Relaxed crystal structures

K3VO4 (I-43m), relaxed in r2SCAN:
{"group": "I-43m", "cell": {"a": 6.538}, "sites": [["V", "2a", 0, 0, 0], ["K", "6b", 0, 0.5, 0.5], ["O", "8c", 0.1519, 0.1519, 0.1519]]}

Li3VO4 (P-43n), relaxed in r2SCAN:
{"group": "P-43n", "cell": {"a": 5.465}, "sites": [["V", "2a", 0, 0, 0], ["Li", "6d", 0.25, 0, 0.5], ["O", "8e", 0.1812, 0.1812, 0.1812]]}
